Relaxed structures from a DFT study of the aqueous cleavage of the Ge-H bond of GeH(GeH3)2-H (a cluster model of germanium) by water; no further explicit waters

They can include metastable forms and fragments. Learned potentials proposed many of the starting structures.

The reactants' complex (3 Ge, 10 H and 1 O atoms, singlet), relaxed in B3LYP-D4 in a continuum of water:
14
pbc="F F F"
Ge 1.157 1.751 0.012
Ge 1.012 -0.667 0.268
Ge -0.476 -1.622 -1.407
H 2.419 -1.293 0.137
O -2.285 0.521 1.725
H -0.249 2.382 0.104
H 1.752 2.114 -1.365
H 2.04 2.39 1.106
H 0.488 -1.007 1.683
H 0.081 -1.368 -2.824
H -1.873 -0.975 -1.317
H -0.637 -3.146 -1.22
H -1.762 1.118 1.166
H -1.668 -0.198 1.932

The products' complex (3 Ge, 10 H and 1 O atoms, singlet), relaxed in B3LYP-D4 in a continuum of water:
14
pbc="F F F"
Ge -0.737 1.898 0.819
Ge 0.274 -0.315 1.046
Ge 1.937 -0.825 -0.671
H -1.719 -0.39 -1.821
O -1.062 -1.583 0.965
H 0.32 2.991 1.077
H -1.893 2.077 1.825
H -1.293 2.081 -0.608
H 0.822 -0.557 2.469
H 2.388 -2.297 -0.577
H 3.171 0.084 -0.495
H 1.344 -0.58 -2.073
H -2.039 -1.038 -2.061
H -1.514 -1.547 0.107
